Relaxed structures: I41/amd Sn(101) on P63/mmc Ti2GaC(10-10)

6 cells of Sn(101) on 3 of Ti2GaC(10-10), with [1-1-1] along [1-210]; the film is strained by +4.2% and +0.9% in the plane and −1.9% along its normal. The learned potential PET-MAD placed the film on the substrate, for up to three pairs of terminations. DFT then relaxed up to 6 Å on each side of the interface, with the rest of the substrate held and the rest of the film rigid, and the same atoms of each slab alone.

The interface (C30Ga30Sn60Ti60), relaxed in r2SCAN+rVV10:
180
Lattice="-9.1931 0 0 -3.0644 -13.3164 0 0 0 40.32" pbc="T T F"
Ga -9.19 -3.333 7.16
Ga -6.126 -3.333 7.16
Ga -3.061 -3.333 7.16
Ti -7.661 -5.487 7.92
Ti -4.596 -5.487 7.92
Ti -1.532 -5.487 7.92
Ti -7.66 -1.176 7.924
Ti -4.595 -1.176 7.924
Ti -1.531 -1.176 7.924
C -9.193 -13.282 8.59
C -6.129 -13.282 8.59
C -3.065 -13.282 8.59
C -9.193 -6.698 8.591
C -6.129 -6.698 8.591
C -3.065 -6.698 8.591
Ti -10.726 -12.178 9.541
Ti -7.661 -12.178 9.541
Ti -4.597 -12.178 9.541
Ti -10.725 -7.798 9.545
Ti -7.661 -7.798 9.545
Ti -4.596 -7.798 9.545
Ga -7.659 -3.33 9.629
Ga -4.595 -3.33 9.629
Ga -1.53 -3.33 9.629
Ga -9.194 -9.988 10.409
Ga -6.13 -9.988 10.409
Ga -3.065 -9.988 10.409
Ti -9.194 -5.509 10.431
Ti -6.13 -5.509 10.431
Ti -3.065 -5.509 10.431
Ti -9.192 -1.15 10.433
Ti -6.128 -1.15 10.433
Ti -3.063 -1.15 10.433
C -10.724 -13.303 11.292
C -7.66 -13.303 11.292
C -4.596 -13.303 11.292
C -10.725 -6.67 11.293
C -7.661 -6.67 11.293
C -4.596 -6.67 11.293
Ti -9.193 -12.174 12.183
Ti -6.128 -12.174 12.183
Ti -3.064 -12.174 12.183
Ti -9.193 -7.802 12.182
Ti -6.129 -7.802 12.182
Ti -3.064 -7.802 12.182
Ga -9.195 -3.331 12.162
Ga -6.131 -3.331 12.162
Ga -3.067 -3.331 12.162
Ga -10.725 -9.987 13.051
Ga -7.661 -9.987 13.051
Ga -4.597 -9.987 13.051
Ti -7.661 -5.513 13.051
Ti -4.597 -5.513 13.051
Ti -1.532 -5.513 13.051
Ti -7.661 -1.145 13.051
Ti -4.597 -1.145 13.051
Ti -1.532 -1.145 13.051
C -9.193 -6.658 13.936
C -6.129 -6.658 13.936
C -3.064 -6.658 13.936
C -6.129 0 13.936
C -3.064 0 13.936
C 0 0 13.936
Ti -10.725 -12.171 14.821
Ti -7.661 -12.171 14.821
Ti -4.597 -12.171 14.821
Ti -10.725 -7.803 14.821
Ti -7.661 -7.803 14.821
Ti -4.597 -7.803 14.821
Ga -7.661 -3.329 14.821
Ga -4.597 -3.329 14.821
Ga -1.532 -3.329 14.821
Ga -9.193 -9.99 15.715
Ga -6.126 -9.982 15.706
Ga -3.065 -9.99 15.696
Ti -9.197 -5.509 15.7
Ti -6.128 -5.515 15.701
Ti -3.068 -5.524 15.684
Ti -9.199 -1.148 15.701
Ti -6.127 -1.146 15.701
Ti -3.07 -1.13 15.688
C -7.662 -6.65 16.601
C -4.599 -6.65 16.591
C -1.536 -6.641 16.592
C -7.663 -0.013 16.601
C -4.599 -0.008 16.596
C -1.54 -0.012 16.596
Ga -3.028 -3.327 17.216
Ti -3.065 -7.801 17.447
Ga -9.147 -3.327 17.403
Ga -6.191 -3.329 17.384
Ti -9.19 -12.186 17.479
Ti -6.139 -12.163 17.458
Ti -3.077 -12.183 17.464
Ti -9.206 -7.789 17.465
Ti -6.12 -7.794 17.491
Ga -10.734 -9.994 18.214
Ga -7.693 -9.98 18.208
Ga -4.572 -9.981 18.188
Ti -7.662 -5.491 18.347
Ti -4.57 -5.484 18.352
Ti -1.566 -5.479 18.36
Ti -7.665 -1.169 18.353
Ti -4.577 -1.167 18.372
Ti -1.578 -1.176 18.362
C -9.211 -6.639 19.233
C -3.064 -6.641 19.234
C -3.074 -0.001 19.245
C -0.019 -0.029 19.229
C -6.121 -6.598 19.26
C -6.127 -0.041 19.26
Sn -3.253 -3.325 19.923
Ti -10.741 -12.201 20.076
Ti -7.644 -12.199 20.099
Ti -4.624 -12.213 20.061
Ti -10.772 -7.774 20.05
Ti -7.657 -7.776 20.086
Ti -4.572 -7.746 20.092
Ga -6.105 -9.989 20.45
Ga -9.21 -9.969 20.546
Ga -3.088 -9.982 20.536
Sn -9.169 -1.597 20.925
Sn -9.066 -5.15 20.974
Sn -5.956 -5.085 21.016
Sn -6.043 -1.518 21.065
Sn -3.096 -12.243 22.522
Sn -9.286 -7.831 22.523
Sn -3.103 -7.427 22.524
Sn -6.108 -12.355 22.551
Sn -9.206 -11.945 22.613
Sn -6.136 -7.939 22.63
Sn -1.933 -3.524 22.593
Sn -7.365 -1.786 24.521
Sn -2.909 -1.417 24.515
Sn -6.448 -10.452 24.703
Sn -11.013 -10.488 24.794
Sn -6.957 -6.052 24.803
Sn -5.013 -3.759 24.788
Sn -2.646 -5.652 24.876
Sn -4.114 -8.646 25.202
Sn -9.209 -4.133 25.159
Sn -3.525 -13.216 25.308
Sn -8.34 -13.074 25.283
Sn -8.691 -8.562 25.269
Sn -9.838 -11.592 27.373
Sn -5.242 -11.592 27.373
Sn -10.349 -7.154 27.373
Sn -5.752 -7.154 27.373
Sn -6.263 -2.715 27.373
Sn -1.667 -2.715 27.373
Sn -7.528 -9.614 27.958
Sn -2.932 -9.614 27.958
Sn -8.039 -5.175 27.958
Sn -3.442 -5.175 27.958
Sn -8.55 -0.736 27.958
Sn -3.953 -0.736 27.958
Sn -8.591 -12.664 30.261
Sn -3.994 -12.664 30.261
Sn -9.101 -8.226 30.261
Sn -4.505 -8.226 30.261
Sn -9.612 -3.787 30.261
Sn -5.016 -3.787 30.261
Sn -10.934 -10.627 30.63
Sn -6.338 -10.627 30.63
Sn -6.848 -6.189 30.63
Sn -2.252 -6.189 30.63
Sn -7.359 -1.75 30.63
Sn -2.763 -1.75 30.63
Sn -7.882 -9.284 32.91
Sn -3.285 -9.284 32.91
Sn -8.393 -4.845 32.91
Sn -3.796 -4.845 32.91
Sn -8.903 -0.407 32.91
Sn -4.307 -0.407 32.91
Sn -9.627 -11.768 33.161
Sn -5.03 -11.768 33.161
Sn -10.137 -7.329 33.161
Sn -5.541 -7.329 33.161
Sn -6.051 -2.89 33.161
Sn -1.455 -2.89 33.161

The strained slab of I41/amd Sn(101) alone (Sn60), relaxed in r2SCAN+rVV10:
60
Lattice="-9.1931 0 0 -3.0644 -13.3164 0 0 0 24" pbc="T T F"
Sn -7.829 -9.419 6.556
Sn -3.232 -9.42 6.555
Sn -8.335 -4.982 6.554
Sn -3.738 -4.982 6.553
Sn -8.848 -0.542 6.556
Sn -4.252 -0.541 6.556
Sn -9.56 -11.93 6.729
Sn -4.964 -11.931 6.73
Sn -10.074 -7.49 6.726
Sn -5.477 -7.49 6.726
Sn -5.983 -3.053 6.727
Sn -1.387 -3.054 6.728
Sn -11.081 -10.641 9.015
Sn -6.484 -10.64 9.014
Sn -6.993 -6.202 9.014
Sn -2.397 -6.203 9.014
Sn -7.503 -1.763 9.014
Sn -2.906 -1.763 9.013
Sn -8.334 -13.015 9.458
Sn -3.738 -13.016 9.458
Sn -8.847 -8.576 9.456
Sn -4.251 -8.576 9.456
Sn -9.356 -4.138 9.456
Sn -4.759 -4.137 9.456
Sn -9.911 -11.613 11.702
Sn -5.314 -11.613 11.702
Sn -10.422 -7.174 11.702
Sn -5.825 -7.174 11.702
Sn -6.336 -2.735 11.702
Sn -1.739 -2.735 11.702
Sn -7.601 -9.634 12.287
Sn -3.004 -9.634 12.287
Sn -8.112 -5.195 12.287
Sn -3.515 -5.195 12.287
Sn -8.622 -0.756 12.287
Sn -4.026 -0.756 12.287
Sn -8.664 -12.685 14.59
Sn -4.067 -12.685 14.59
Sn -9.174 -8.246 14.59
Sn -4.578 -8.246 14.59
Sn -9.685 -3.807 14.59
Sn -5.088 -3.807 14.59
Sn -11.007 -10.648 14.959
Sn -6.41 -10.648 14.959
Sn -6.921 -6.209 14.959
Sn -2.325 -6.209 14.959
Sn -7.432 -1.77 14.959
Sn -2.835 -1.77 14.959
Sn -7.955 -9.305 17.239
Sn -3.358 -9.305 17.239
Sn -8.465 -4.866 17.239
Sn -3.869 -4.866 17.239
Sn -8.976 -0.427 17.239
Sn -4.379 -0.427 17.239
Sn -9.699 -11.789 17.49
Sn -5.103 -11.789 17.49
Sn -10.21 -7.35 17.49
Sn -5.613 -7.35 17.49
Sn -6.124 -2.911 17.49
Sn -1.528 -2.911 17.49
